Relaxed structures: MgNiO3

One point defect at a time was put into MgNiO3: Ni vacancy; O interstitial; H interstitial. The perfect cell has 40 atoms. Its lattice was held, and the atoms relaxed.

A neutral Ni vacancy in MgNiO3 (R-3), 40-atom cell, spin-polarized, relaxed in r2SCAN:
{"group": "R3", "cell": {"a": 9.757, "c": 13.515}, "sites": [["Mg", "3a", 0, 0, 0.1508], ["Mg", "3a", 0, 0, 0.8602], ["Mg", "9b", 0.0019, 0.502, 0.1383], ["Mg", "9b", 0.1666, 0.3385, 0.1948], ["Ni", "3a", 0, 0, 0.6608], ["Ni", "9b", 0.004, 0.5021, 0.6608], ["Ni", "9b", 0.1661, 0.3341, 0.6735], ["O", "9b", 0.0063, 0.6893, 0.0773], ["O", "9b", 0.0079, 0.1841, 0.0775], ["O", "9b", 0.0125, 0.1575, 0.7439], ["O", "9b", 0.0227, 0.3477, 0.5911], ["O", "9b", 0.0243, 0.8483, 0.59], ["O", "9b", 0.1568, 0.6791, 0.5893], ["O", "9b", 0.169, 0.4742, 0.0785], ["O", "9b", 0.1796, 0.6928, 0.9145]]}

A neutral Ni vacancy in MgNiO3 (R-3), 40-atom cell, spin-polarized, relaxed in PBEsol:
{"group": "R3", "cell": {"a": 9.784, "c": 13.475}, "sites": [["Mg", "3a", 0, 0, 0.1557], ["Mg", "3a", 0, 0, 0.8612], ["Mg", "9b", 0.0037, 0.5017, 0.1373], ["Mg", "9b", 0.167, 0.3346, 0.1978], ["Ni", "3a", 0, 0, 0.6603], ["Ni", "9b", 0.0015, 0.503, 0.6595], ["Ni", "9b", 0.1656, 0.3348, 0.6735], ["O", "9b", 0.0048, 0.6871, 0.0753], ["O", "9b", 0.0085, 0.1831, 0.0759], ["O", "9b", 0.013, 0.1578, 0.7437], ["O", "9b", 0.0224, 0.3486, 0.5913], ["O", "9b", 0.026, 0.8501, 0.5897], ["O", "9b", 0.1554, 0.6794, 0.5883], ["O", "9b", 0.17, 0.4699, 0.0815], ["O", "9b", 0.1802, 0.152, 0.2471]]}

A neutral Ni vacancy in MgNiO3 (R-3), 40-atom cell, spin-polarized, relaxed in r2SCAN+rVV10:
{"group": "R3", "cell": {"a": 9.735, "c": 13.469}, "sites": [["Mg", "3a", 0, 0, 0.1508], ["Mg", "3a", 0, 0, 0.8602], ["Mg", "9b", 0.0021, 0.5021, 0.1384], ["Mg", "9b", 0.1666, 0.3384, 0.1946], ["Ni", "3a", 0, 0, 0.6608], ["Ni", "9b", 0.0037, 0.502, 0.6607], ["Ni", "9b", 0.166, 0.3341, 0.6736], ["O", "9b", 0.0063, 0.6893, 0.0776], ["O", "9b", 0.008, 0.1843, 0.0778], ["O", "9b", 0.0124, 0.1576, 0.7441], ["O", "9b", 0.0226, 0.3477, 0.5909], ["O", "9b", 0.0242, 0.8482, 0.5899], ["O", "9b", 0.1568, 0.6789, 0.5893], ["O", "9b", 0.1701, 0.4757, 0.0781], ["O", "9b", 0.1793, 0.1536, 0.2479]]}

A neutral O interstitial in MgNiO3 (R-3), 40-atom cell, relaxed in r2SCAN:
41
Lattice="-4.8784 -2.8165 4.5049 0 -5.6331 -4.5049 4.8784 -2.8165 4.5049" pbc="T T T"
Mg 0.02 -5.697 -2.627
O 0.39 -3.688 -1.432
O 0.827 -7.025 -0.95
O -1.387 -5.75 -1.035
O 1.092 -4.716 -0.877
Ni 2.457 -7.094 -0.054
Ni -2.42 -7.036 -0.114
Ni -0.089 -2.657 -0.077
Ni 0.047 -5.749 0.148
O -3.073 -8.347 1.043
O -0.968 -6.987 1.041
O 3.948 -6.973 1.021
O -3.216 -5.783 0.979
O -0.624 -4.148 0.987
O 1.425 -2.662 1.027
O 1.821 -8.39 1.093
O 1.625 -5.912 1.131
O -0.938 -1.587 1.148
Mg 0.032 -8.48 1.874
Mg -2.439 -4.197 1.875
Mg 2.389 -4.22 1.862
Mg -2.262 -7.041 2.537
Mg -0.035 -2.867 2.597
Mg 2.469 -7.059 2.672
O 0.863 -9.655 3.442
O -1.44 -8.624 3.454
O 0.621 -7.116 3.456
O -1.645 -5.426 3.456
O 3.195 -5.394 3.494
O 0.928 -4.343 3.472
O -3.967 -4.17 3.536
O -1.808 -2.896 3.458
O 3.057 -2.915 3.479
Ni -0.035 -5.641 4.416
Ni 0.015 -8.463 4.578
Ni -2.463 -4.192 4.597
Ni 2.384 -4.217 4.619
O -0.675 -6.984 5.536
O -0.859 -4.417 5.54
O 1.426 -5.523 5.551
Mg -0.053 -5.583 7.104

A neutral O interstitial in MgNiO3 (R-3), 40-atom cell, relaxed in PBEsol:
41
Lattice="-4.8921 -2.8245 4.4917 0 -5.649 -4.4917 4.8921 -2.8245 4.4917" pbc="T T T"
Mg 0.022 -5.721 -2.636
O 0.4 -3.7 -1.425
O 0.837 -7.036 -0.953
O -1.385 -5.768 -1.034
O 1.102 -4.717 -0.861
Ni -2.426 -7.055 -0.121
Ni 2.465 -7.115 -0.058
Ni -0.093 -2.664 -0.077
Ni 0.05 -5.761 0.151
O -3.074 -8.369 1.042
O -0.972 -7.005 1.032
O 3.959 -6.987 1.023
O -3.229 -5.803 0.977
O -0.62 -4.16 0.986
O 1.419 -2.66 1.031
O 1.835 -8.414 1.092
O 1.629 -5.936 1.13
O -0.954 -1.601 1.154
Mg 2.392 -4.231 1.842
Mg 0.034 -8.506 1.851
Mg -2.448 -4.208 1.862
Mg -2.254 -7.062 2.534
Mg -0.037 -2.876 2.603
Mg 2.474 -7.082 2.677
O 0.869 -9.676 3.428
O -1.442 -8.657 3.442
O 0.613 -7.136 3.441
O -1.649 -5.434 3.446
O -1.822 -2.904 3.446
O 3.204 -5.407 3.481
O 0.934 -4.363 3.459
O -3.977 -4.184 3.528
O 3.058 -2.926 3.467
Ni -0.037 -5.657 4.397
Ni 0.016 -8.486 4.568
Ni -2.472 -4.203 4.59
Ni 2.389 -4.231 4.61
O -0.673 -7.005 5.518
O 1.423 -5.534 5.536
O -0.867 -4.435 5.524
Mg -0.056 -5.597 7.093

A neutral O interstitial in MgNiO3 (R-3), 40-atom cell, relaxed in r2SCAN+rVV10:
41
Lattice="-4.8677 -2.8104 4.4896 0 -5.6207 -4.4896 4.8677 -2.8104 4.4896" pbc="T T T"
Mg 0.021 -5.684 -2.612
O 0.394 -3.685 -1.431
O 0.825 -7.007 -0.951
O -1.383 -5.736 -1.032
O 1.102 -4.7 -0.856
Ni 2.451 -7.079 -0.055
Ni -2.415 -7.02 -0.116
Ni -0.09 -2.652 -0.08
Ni 0.048 -5.736 0.152
O -3.068 -8.328 1.042
O -0.965 -6.974 1.038
O 3.94 -6.959 1.018
O -3.208 -5.767 0.976
O -0.624 -4.139 0.985
O 1.421 -2.655 1.026
O 1.816 -8.373 1.091
O 1.621 -5.901 1.133
O -0.937 -1.582 1.145
Mg 0.031 -8.462 1.868
Mg -2.435 -4.187 1.871
Mg 2.382 -4.21 1.855
Mg -2.259 -7.025 2.527
Mg -0.036 -2.86 2.586
Mg 2.464 -7.046 2.663
O 0.862 -9.635 3.427
O -1.438 -8.606 3.439
O 0.619 -7.1 3.441
O -1.642 -5.415 3.442
O -1.803 -2.889 3.444
O 3.187 -5.384 3.478
O 0.924 -4.333 3.457
O -3.959 -4.16 3.52
O 3.05 -2.908 3.464
Ni -0.035 -5.629 4.399
Ni 0.015 -8.445 4.563
Ni -2.459 -4.183 4.582
Ni 2.378 -4.208 4.603
O -0.675 -6.97 5.519
O 1.423 -5.511 5.533
O -0.858 -4.406 5.522
Mg -0.054 -5.571 7.078

A neutral H interstitial in MgNiO3 (R-3), 40-atom cell, spin-polarized, relaxed in r2SCAN:
41
Lattice="-4.8784 -2.8165 4.5049 0 -5.6331 -4.5049 4.8784 -2.8165 4.5049" pbc="T T T"
Mg 0.02 -5.654 -2.621
O 0.854 -6.841 -1.047
O -1.452 -5.737 -1.046
O 0.661 -4.29 -1.037
Ni 2.459 -7.055 -0.096
Ni -2.415 -7.033 -0.099
Ni 0.008 -2.817 -0.064
Ni 0.021 -5.629 0.082
O -3.069 -8.356 1.03
O 1.805 -8.377 1.024
O 3.941 -6.992 1.009
O -0.953 -6.923 1.027
O -3.256 -5.814 1.019
O 1.622 -5.833 1.037
O 1.484 -2.672 1.033
O -0.607 -4.156 1.058
O -0.83 -1.614 1.065
Mg -0.001 -8.444 1.851
Mg -2.424 -4.203 1.87
Mg 2.34 -4.199 1.897
Mg 2.416 -7.061 2.623
Mg -2.425 -7.045 2.609
Mg 0.001 -2.79 2.634
O 0.878 -9.641 3.42
O 1.041 -4.253 3.415
O -1.462 -8.575 3.458
O 0.607 -7.127 3.456
O 3.28 -5.488 3.493
O -1.631 -5.445 3.454
O -3.938 -4.311 3.456
O -1.788 -2.887 3.46
O 3.13 -2.89 3.463
Ni -0.004 -5.589 4.362
Ni 0.022 -8.5 4.558
Ni -2.443 -4.211 4.579
Ni 2.454 -4.22 4.584
O 1.464 -5.517 5.528
O -0.849 -4.413 5.538
O -0.658 -7.232 5.782
H -0.444 -7.766 6.574
Mg 0.022 -5.56 7.101

A neutral H interstitial in MgNiO3 (R-3), 40-atom cell, spin-polarized, relaxed in PBEsol:
41
Lattice="-4.8921 -2.8245 4.4917 0 -5.649 -4.4917 4.8921 -2.8245 4.4917" pbc="T T T"
Mg 0.025 -5.669 -2.625
O 0.862 -6.853 -1.047
O -1.449 -5.756 -1.047
O 0.668 -4.302 -1.03
Ni -2.421 -7.05 -0.107
Ni 2.468 -7.074 -0.102
Ni 0.015 -2.825 -0.068
Ni 0.023 -5.646 0.086
O -3.067 -8.376 1.026
O 1.817 -8.403 1.017
O 3.949 -7.01 1.009
O -0.955 -6.939 1.023
O 1.624 -5.858 1.037
O -3.262 -5.837 1.018
O 1.484 -2.66 1.037
O -0.599 -4.167 1.059
O -0.836 -1.621 1.058
Mg 0.001 -8.468 1.841
Mg -2.433 -4.215 1.85
Mg 2.339 -4.202 1.858
H 4.334 -5.012 2.125
Mg -2.425 -7.063 2.607
Mg 2.419 -7.084 2.624
Mg -0.002 -2.795 2.638
O 0.884 -9.656 3.404
O -1.461 -8.6 3.45
O -1.623 -5.454 3.444
O -3.936 -4.326 3.449
O 1.049 -4.274 3.403
O -1.802 -2.893 3.44
O 3.132 -2.896 3.442
O 0.599 -7.131 3.453
O 3.305 -5.503 3.472
Ni -0.001 -5.598 4.338
Ni 0.024 -8.518 4.56
Ni -2.445 -4.217 4.568
Ni 2.468 -4.232 4.568
O 1.464 -5.53 5.498
O -0.841 -4.428 5.512
O -0.653 -7.267 5.796
Mg 0.029 -5.584 7.085

A neutral H interstitial in MgNiO3 (R-3), 40-atom cell, spin-polarized, relaxed in r2SCAN+rVV10:
41
Lattice="-4.8677 -2.8104 4.4896 0 -5.6207 -4.4896 4.8677 -2.8104 4.4896" pbc="T T T"
Mg 0.02 -5.641 -2.611
O 0.853 -6.826 -1.045
O -1.449 -5.724 -1.045
O 0.66 -4.28 -1.036
Ni -2.409 -7.018 -0.1
Ni 2.453 -7.039 -0.097
Ni 0.007 -2.811 -0.064
Ni 0.021 -5.617 0.082
O 1.8 -8.359 1.022
O -3.063 -8.338 1.029
O 3.934 -6.977 1.007
O -0.95 -6.908 1.026
O -3.249 -5.8 1.017
O 1.619 -5.818 1.035
O 1.481 -2.666 1.033
O -0.607 -4.148 1.058
O -0.829 -1.609 1.063
Mg -0.001 -8.426 1.845
Mg -2.419 -4.194 1.865
Mg 2.337 -4.189 1.891
Mg -2.419 -7.03 2.598
Mg 2.411 -7.046 2.611
Mg 0.002 -2.785 2.624
O 0.877 -9.62 3.405
O -1.46 -8.556 3.443
O 0.607 -7.11 3.441
O -1.629 -5.435 3.441
O -3.931 -4.301 3.443
O 1.036 -4.244 3.404
O -1.784 -2.88 3.446
O 3.123 -2.884 3.449
O 3.272 -5.477 3.48
Ni -0.005 -5.579 4.347
Ni 0.022 -8.481 4.542
Ni -2.438 -4.202 4.565
Ni 2.448 -4.211 4.57
O 1.462 -5.506 5.512
O -0.848 -4.403 5.522
O -0.656 -7.214 5.762
H -0.439 -7.747 6.555
Mg 0.022 -5.548 7.076
